Relaxed structures: Pm-3m MgPd(110) on I4/mmm NbPd3(101)

6 cells of MgPd(110) on 5 of NbPd3(101), with [1-10] along [10-1]; the film is strained by +3.3% and +0.1% in the plane and −1.8% along its normal. The learned potential PET-MAD placed the film on the substrate, for up to three pairs of terminations. DFT then relaxed up to 6 Å on each side of the interface, with the rest of the substrate held and the rest of the film rigid, and the same atoms of each slab alone.

The interface (36 Mg, 20 Nb and 96 Pd atoms), relaxed in r2SCAN+rVV10:
152
Lattice="0 8.8942 0 -9.7408 4.4471 0 0 0 40.32" pbc="T T F"
Pd -7.796 4.704 7.273
Pd -3.899 4.704 7.273
Pd -0.003 4.704 7.273
Pd -5.848 9.151 7.273
Pd -1.951 9.151 7.273
Pd -5.846 2.933 8.018
Pd -1.95 2.933 8.018
Pd -7.794 7.381 8.018
Pd -3.898 7.381 8.018
Pd -0.002 7.381 8.018
Pd -0.002 1.153 8.913
Pd -5.846 5.6 8.913
Pd -1.95 5.6 8.913
Pd -7.794 10.047 8.913
Pd -3.898 10.047 8.913
Nb -7.795 3.78 9.651
Nb -3.899 3.78 9.651
Nb -0.003 3.78 9.651
Nb -5.847 8.227 9.651
Nb -1.951 8.227 9.651
Pd -1.95 1.974 10.652
Pd -7.794 6.421 10.652
Pd -3.898 6.421 10.652
Pd -0.002 6.421 10.652
Pd -5.846 10.868 10.652
Pd -0.002 0.19 11.499
Pd -5.847 4.637 11.499
Pd -1.95 4.637 11.499
Pd -7.795 9.084 11.499
Pd -3.899 9.084 11.499
Pd -3.896 2.83 12.351
Pd 0 2.83 12.351
Pd -5.845 7.277 12.351
Pd -1.948 7.277 12.351
Pd -7.793 11.724 12.351
Nb -1.948 1.033 13.226
Nb -7.793 5.481 13.226
Nb -3.896 5.481 13.226
Nb 0 5.481 13.226
Nb -5.845 9.928 13.226
Pd -5.845 3.684 14.102
Pd -1.948 3.684 14.102
Pd -7.793 8.131 14.102
Pd -3.896 8.131 14.102
Pd 0 8.131 14.102
Pd -3.886 1.888 14.966
Pd -0.002 1.887 14.983
Pd -5.844 6.337 14.983
Pd -1.96 6.336 14.966
Pd -7.795 10.786 14.959
Pd -7.794 4.543 15.84
Pd -3.898 4.53 15.857
Pd -0.011 4.524 15.859
Pd -5.835 8.972 15.857
Pd -1.947 8.976 15.856
Nb -5.823 2.73 16.666
Nb -1.933 2.728 16.722
Nb -7.791 7.161 16.721
Nb -3.909 7.174 16.723
Nb -0.025 7.179 16.67
Pd -7.794 9.812 17.519
Pd -0.01 0.933 17.61
Pd -5.839 5.377 17.61
Pd -1.967 5.388 17.576
Pd -3.879 9.833 17.569
Pd -7.793 12.404 18.392
Pd -3.845 3.518 18.512
Pd -2 7.972 18.529
Pd -9.718 7.96 18.56
Pd -5.868 7.959 18.559
Pd -5.822 10.663 19.347
Pd -0.019 6.213 19.359
Pd -1.904 1.749 19.518
Pd -7.791 6.178 19.492
Pd -3.934 6.193 19.509
Nb -5.893 4.313 20.05
Nb -7.785 9.086 20.038
Nb -9.682 13.211 20.044
Nb -1.93 4.492 20.065
Nb -3.915 8.955 20.063
Mg -9.482 6.872 21.723
Mg -6.077 6.872 21.716
Pd -7.777 4.601 21.909
Mg -3.053 2.393 22.017
Pd -4.276 4.716 22.005
Mg -2.751 6.851 21.988
Pd -1.513 9.159 22.025
Mg -9.349 11.11 22.095
Mg -6.197 11.097 22.091
Pd -1.23 4.551 22.446
Pd -7.779 8.913 22.504
Pd -4.581 8.987 22.454
Mg -9.427 4.582 24.194
Mg -6.127 4.58 24.183
Pd -4.539 2.359 24.322
Pd -1.249 2.36 24.27
Pd -7.769 6.749 24.259
Pd -4.55 6.801 24.265
Pd -1.287 6.811 24.312
Pd -7.783 11.275 24.323
Mg -2.955 4.581 24.395
Mg -2.858 9.032 24.399
Mg -9.396 9.025 24.522
Mg -6.162 9.021 24.522
Pd -7.779 4.575 26.447
Mg -2.887 2.361 26.481
Pd -4.556 4.574 26.505
Pd -1.31 4.59 26.546
Mg -9.389 6.771 26.467
Mg -6.159 6.768 26.468
Mg -2.928 6.805 26.484
Pd -4.508 9.039 26.543
Pd -1.262 9.028 26.506
Mg -9.405 11.282 26.493
Mg -6.156 11.284 26.493
Pd -7.777 9.033 26.581
Pd -4.53 2.36 28.676
Pd -1.283 2.36 28.676
Mg -9.4 4.583 28.676
Mg -6.154 4.583 28.676
Mg -2.907 4.583 28.676
Pd -7.777 6.807 28.676
Pd -4.53 6.807 28.676
Pd -1.283 6.807 28.676
Mg -9.4 9.031 28.676
Mg -6.154 9.031 28.676
Mg -2.907 9.031 28.676
Pd -7.777 11.254 28.676
Mg -2.906 2.36 30.822
Mg -9.399 6.807 30.822
Mg -6.152 6.807 30.822
Mg -2.906 6.807 30.822
Mg -9.399 11.254 30.822
Mg -6.152 11.254 30.822
Pd -7.777 4.582 30.857
Pd -4.53 4.582 30.857
Pd -1.284 4.582 30.857
Pd -7.777 9.029 30.857
Pd -4.53 9.029 30.857
Pd -1.284 9.029 30.857
Pd -4.53 2.36 32.87
Pd -1.283 2.36 32.87
Pd -7.777 6.808 32.87
Pd -4.53 6.808 32.87
Pd -1.283 6.808 32.87
Pd -7.777 11.255 32.87
Mg -9.4 4.585 33.1
Mg -6.153 4.585 33.1
Mg -2.906 4.585 33.1
Mg -9.4 9.032 33.1
Mg -6.153 9.032 33.1
Mg -2.906 9.032 33.1

The strained slab of Pm-3m MgPd(110) alone (36 Mg and 36 Pd atoms), relaxed in r2SCAN+rVV10:
72
Lattice="0 8.8942 0 -9.7408 4.4471 0 0 0 25.6" pbc="T T F"
Mg -2.905 2.355 7.243
Mg -9.399 6.8 7.243
Mg -6.151 6.802 7.243
Mg -2.905 6.8 7.243
Mg -9.399 11.249 7.243
Mg -6.152 11.247 7.243
Pd -7.774 4.577 7.52
Pd -4.53 4.577 7.52
Pd -1.28 4.577 7.52
Pd -7.775 9.024 7.52
Pd -4.527 9.024 7.52
Pd -1.283 9.024 7.52
Pd -4.528 2.352 9.51
Pd -1.281 2.352 9.51
Pd -7.775 6.799 9.51
Pd -4.528 6.799 9.51
Pd -1.282 6.799 9.509
Pd -7.775 11.246 9.51
Mg -9.398 4.575 9.574
Mg -6.152 4.575 9.575
Mg -2.905 4.575 9.575
Mg -9.398 9.023 9.575
Mg -6.151 9.022 9.575
Mg -2.905 9.023 9.575
Mg -2.905 2.352 11.703
Pd -7.775 4.575 11.729
Pd -4.528 4.575 11.729
Pd -1.281 4.575 11.729
Mg -9.398 6.798 11.703
Mg -6.152 6.799 11.703
Mg -2.904 6.798 11.703
Pd -7.775 9.022 11.729
Pd -4.528 9.022 11.729
Pd -1.281 9.022 11.729
Mg -9.399 11.246 11.703
Mg -6.152 11.246 11.703
Pd -4.528 2.351 13.887
Pd -1.281 2.352 13.887
Mg -9.398 4.575 13.887
Mg -6.151 4.575 13.887
Mg -2.904 4.575 13.887
Pd -7.775 6.799 13.887
Pd -4.528 6.799 13.887
Pd -1.281 6.799 13.887
Mg -9.398 9.022 13.887
Mg -6.151 9.022 13.887
Mg -2.904 9.022 13.887
Pd -7.775 11.246 13.887
Mg -2.903 2.351 16.032
Mg -9.397 6.798 16.032
Mg -6.15 6.798 16.032
Mg -2.903 6.798 16.032
Mg -9.397 11.245 16.032
Mg -6.15 11.245 16.032
Pd -7.775 4.574 16.068
Pd -4.528 4.574 16.068
Pd -1.281 4.574 16.068
Pd -7.775 9.021 16.068
Pd -4.528 9.021 16.068
Pd -1.281 9.021 16.068
Pd -4.527 2.352 18.081
Pd -1.281 2.352 18.081
Pd -7.774 6.799 18.081
Pd -4.527 6.799 18.081
Pd -1.281 6.799 18.081
Pd -7.774 11.246 18.081
Mg -9.398 4.576 18.31
Mg -6.151 4.576 18.31
Mg -2.904 4.576 18.31
Mg -9.398 9.023 18.31
Mg -6.151 9.023 18.31
Mg -2.904 9.023 18.31

The interface (36 Mg, 20 Nb and 96 Pd atoms), relaxed in r2SCAN+rVV10:
152
Lattice="0 8.8942 0 -9.7408 4.4471 0 0 0 40.32" pbc="T T F"
Pd -5.847 2.959 7.254
Pd -1.951 2.959 7.254
Pd -7.795 7.406 7.254
Pd -3.899 7.406 7.254
Pd -0.003 7.406 7.254
Pd -0.001 1.12 8.111
Pd -5.845 5.567 8.111
Pd -1.949 5.567 8.111
Pd -7.793 10.014 8.111
Pd -3.897 10.014 8.111
Nb -7.79 3.799 8.873
Nb -3.894 3.799 8.873
Nb -9.738 8.246 8.873
Nb -5.842 8.246 8.873
Nb -1.946 8.246 8.873
Pd -1.949 1.978 9.843
Pd -7.793 6.425 9.843
Pd -3.897 6.425 9.843
Pd -0.001 6.425 9.843
Pd -5.845 10.872 9.843
Pd -0.003 0.197 10.694
Pd -5.847 4.644 10.694
Pd -1.951 4.644 10.694
Pd -7.795 9.091 10.694
Pd -3.899 9.091 10.694
Pd -3.896 2.852 11.537
Pd 0 2.852 11.537
Pd -5.844 7.299 11.537
Pd -1.948 7.299 11.537
Pd -7.793 11.746 11.537
Nb -1.948 1.033 12.411
Nb -7.793 5.481 12.411
Nb -3.896 5.481 12.411
Nb 0 5.481 12.411
Nb -5.845 9.928 12.411
Pd -5.845 3.684 13.286
Pd -1.948 3.684 13.286
Pd -7.793 8.131 13.286
Pd -3.896 8.131 13.286
Pd 0 8.131 13.286
Pd -3.896 1.887 14.162
Pd 0 1.887 14.162
Pd -5.845 6.334 14.162
Pd -1.948 6.334 14.162
Pd -7.793 10.781 14.162
Pd -7.796 4.537 15.032
Pd -3.899 4.534 15.026
Pd 0 4.535 15.024
Pd -5.843 8.982 15.032
Pd -1.949 8.982 15.03
Nb -5.847 2.732 15.898
Nb -1.952 2.741 15.903
Nb -7.794 7.177 15.898
Nb -3.894 7.173 15.9
Nb -0.011 7.17 15.9
Pd -0.01 0.932 16.783
Pd -5.838 5.36 16.785
Pd -1.95 5.362 16.774
Pd -7.802 9.812 16.782
Pd -3.89 9.828 16.788
Pd -7.808 3.569 17.607
Pd -3.883 3.583 17.61
Pd -0.01 3.579 17.606
Pd -5.833 8.012 17.608
Pd -1.951 8.014 17.605
Pd -1.943 1.804 18.547
Pd -7.76 6.213 18.499
Pd -3.865 6.178 18.523
Pd -0.04 6.179 18.521
Pd -5.879 10.668 18.498
Nb -0.023 0.019 19.39
Nb -7.728 8.871 19.444
Nb -3.878 8.908 19.395
Nb -5.911 4.413 19.459
Nb -1.945 4.422 19.501
Pd -3.974 2.68 20.128
Pd -9.646 7.15 20.138
Pd -5.747 7.061 20.143
Pd -7.899 11.506 20.136
Pd -1.955 7.132 20.169
Pd -7.905 5.168 21.222
Pd -5.766 9.626 21.231
Pd -1.954 9.713 21.261
Pd -5.072 5.209 22.037
Pd -8.671 9.617 21.979
Mg -3.755 7.61 22.104
Mg -0.175 7.604 22.105
Pd -1.99 5.348 22.179
Mg -7.096 7.489 22.245
Mg -6.627 3.041 22.272
Mg -3.483 3.106 22.446
Mg -0.548 3.088 22.428
Mg -6.877 5.308 24.23
Mg -6.853 9.752 24.224
Mg -0.371 0.845 24.291
Pd -1.993 7.564 24.296
Mg -3.613 9.746 24.295
Mg -3.615 5.374 24.369
Mg -0.362 5.373 24.357
Pd -5.254 7.534 24.361
Pd -8.465 11.979 24.381
Pd -5.201 3.127 24.474
Pd -8.529 7.57 24.455
Pd -1.992 3.125 24.559
Pd -1.987 0.918 26.521
Pd -8.475 5.359 26.499
Pd -5.26 5.362 26.54
Mg -6.846 7.58 26.53
Mg -3.603 7.59 26.51
Mg -0.38 7.589 26.512
Pd -8.462 9.811 26.536
Pd -5.252 9.804 26.5
Mg -6.877 12.027 26.538
Mg -3.634 3.132 26.6
Mg -0.34 3.135 26.598
Pd -1.985 5.36 26.563
Mg -0.365 0.925 28.712
Pd -5.235 3.149 28.712
Pd -1.988 3.149 28.712
Mg -6.858 5.372 28.712
Mg -3.611 5.372 28.712
Mg -0.365 5.372 28.712
Pd -8.482 7.596 28.712
Pd -5.235 7.596 28.712
Pd -1.988 7.596 28.712
Mg -6.858 9.819 28.712
Mg -3.611 9.819 28.712
Pd -8.482 12.043 28.712
Pd -1.988 0.924 30.893
Mg -6.857 3.149 30.858
Mg -3.61 3.149 30.858
Mg -0.363 3.149 30.858
Pd -8.482 5.371 30.893
Pd -5.235 5.371 30.893
Pd -1.988 5.371 30.893
Mg -6.857 7.596 30.858
Mg -3.61 7.596 30.858
Mg -0.363 7.596 30.858
Pd -8.482 9.818 30.893
Pd -5.235 9.818 30.893
Pd -5.235 3.149 32.906
Pd -1.988 3.149 32.906
Pd -8.482 7.596 32.906
Pd -5.235 7.596 32.906
Pd -1.988 7.596 32.906
Pd -8.482 12.043 32.906
Mg -0.364 0.927 33.135
Mg -6.858 5.374 33.135
Mg -3.611 5.374 33.135
Mg -0.364 5.374 33.135
Mg -6.858 9.821 33.135
Mg -3.611 9.821 33.135

The interface (36 Mg, 20 Nb and 96 Pd atoms), relaxed in r2SCAN+rVV10:
152
Lattice="0 8.8942 0 -9.7408 4.4471 0 0 0 40.32" pbc="T T F"
Pd -5.847 3.726 7.248
Pd -1.951 3.726 7.248
Pd -7.795 8.173 7.248
Pd -3.899 8.173 7.248
Pd -0.003 8.173 7.248
Nb -3.901 2.12 8.217
Nb -0.004 2.12 8.217
Nb -5.849 6.567 8.217
Nb -1.953 6.567 8.217
Nb -7.797 11.014 8.217
Pd -7.794 4.774 8.856
Pd -3.898 4.774 8.856
Pd -0.002 4.774 8.856
Pd -5.846 9.221 8.856
Pd -1.95 9.221 8.856
Pd -5.848 2.945 9.839
Pd -1.952 2.945 9.839
Pd -7.796 7.392 9.839
Pd -3.9 7.392 9.839
Pd -0.004 7.392 9.839
Pd 0 1.132 10.697
Pd -5.845 5.579 10.697
Pd -1.949 5.579 10.697
Pd -7.793 10.026 10.697
Pd -3.897 10.026 10.697
Nb -7.793 3.787 11.607
Nb -3.897 3.787 11.607
Nb -0.001 3.787 11.607
Nb -5.845 8.234 11.607
Nb -1.949 8.234 11.607
Pd -1.948 1.977 12.437
Pd -7.793 6.424 12.437
Pd -3.896 6.424 12.437
Pd 0 6.424 12.437
Pd -5.845 10.871 12.437
Pd 0 0.18 13.313
Pd -5.845 4.627 13.313
Pd -1.948 4.627 13.313
Pd -7.793 9.074 13.313
Pd -3.896 9.074 13.313
Pd -3.896 2.83 14.188
Pd 0 2.83 14.188
Pd -5.845 7.277 14.188
Pd -1.948 7.277 14.188
Pd -7.793 11.724 14.188
Nb -1.948 1.027 15.078
Nb -7.79 5.478 15.076
Nb -3.891 5.476 15.08
Nb -9.739 9.917 15.084
Nb -5.842 9.916 15.082
Pd -5.839 3.658 15.936
Pd -1.941 3.655 15.939
Pd -7.792 8.098 15.939
Pd -3.899 8.1 15.939
Pd -0.004 8.104 15.936
Pd -0.005 1.848 16.794
Pd -3.895 1.855 16.801
Pd -5.841 6.295 16.787
Pd -1.943 6.301 16.801
Pd -7.79 10.751 16.799
Pd -7.795 4.55 17.632
Pd -3.872 4.544 17.64
Pd -9.724 8.979 17.639
Pd -5.851 8.975 17.635
Pd -1.967 8.986 17.638
Nb -5.834 2.741 18.563
Nb -1.927 2.729 18.613
Nb -7.787 7.149 18.634
Nb -3.912 7.166 18.626
Nb -0.012 7.187 18.573
Pd -0.043 0.937 19.433
Pd -5.819 5.384 19.419
Pd -3.948 9.842 19.449
Pd -1.884 5.389 19.457
Pd -7.779 9.852 19.45
Pd -7.801 12.451 20.13
Pd -3.855 3.55 20.154
Pd -9.686 7.994 20.178
Pd -5.873 8 20.179
Pd -2.003 7.998 20.159
Mg -9.446 10.651 21.629
Mg -5.993 10.681 21.614
Mg -2.631 1.721 21.753
Mg -2.986 6.191 21.853
Mg -9.222 6.196 22.003
Mg -6.121 6.198 22.032
Pd -7.737 8.53 22.128
Pd -1.481 4.074 22.232
Pd -4.216 8.528 22.178
Pd -0.98 8.503 22.436
Pd -4.601 4.063 22.505
Pd -7.665 4.043 22.57
Pd -1.194 6.305 24.238
Mg -9.358 8.553 24.238
Mg -6.044 8.557 24.218
Pd -7.689 10.707 24.226
Pd -4.437 10.737 24.232
Pd -1.217 1.895 24.266
Pd -7.697 6.367 24.313
Pd -4.438 6.353 24.288
Mg -2.79 8.543 24.347
Mg -2.845 4.1 24.408
Mg -6.08 4.091 24.533
Mg -9.299 12.987 24.512
Mg -2.838 1.873 26.468
Pd -1.195 4.101 26.5
Mg -2.805 6.33 26.469
Mg -9.331 6.354 26.481
Mg -6.062 6.359 26.484
Pd -7.696 8.542 26.456
Pd -4.444 8.545 26.481
Pd -1.212 8.554 26.541
Mg -9.308 10.739 26.453
Mg -6.072 10.733 26.451
Pd -7.697 4.112 26.582
Pd -4.434 4.11 26.558
Pd -1.199 1.881 28.668
Mg -6.069 4.105 28.668
Mg -2.822 4.105 28.668
Pd -7.693 6.328 28.668
Pd -4.446 6.328 28.668
Pd -1.199 6.329 28.668
Mg -9.316 8.552 28.668
Mg -6.069 8.552 28.668
Mg -2.822 8.552 28.668
Pd -7.693 10.776 28.668
Pd -4.446 10.776 28.668
Mg -9.316 12.999 28.668
Mg -2.821 1.881 30.814
Pd -7.693 4.104 30.849
Pd -4.446 4.104 30.849
Pd -1.199 4.104 30.849
Mg -9.315 6.328 30.814
Mg -6.068 6.328 30.814
Mg -2.821 6.328 30.814
Pd -7.693 8.551 30.849
Pd -4.446 8.551 30.849
Pd -1.199 8.551 30.849
Mg -9.315 10.775 30.814
Mg -6.068 10.775 30.814
Pd -1.198 1.882 32.862
Pd -7.692 6.329 32.862
Pd -4.445 6.329 32.862
Pd -1.198 6.329 32.862
Pd -7.692 10.776 32.862
Pd -4.445 10.776 32.862
Mg -6.069 4.106 33.092
Mg -2.822 4.106 33.092
Mg -9.316 8.553 33.092
Mg -6.069 8.553 33.092
Mg -2.822 8.553 33.092
Mg -9.316 13 33.092
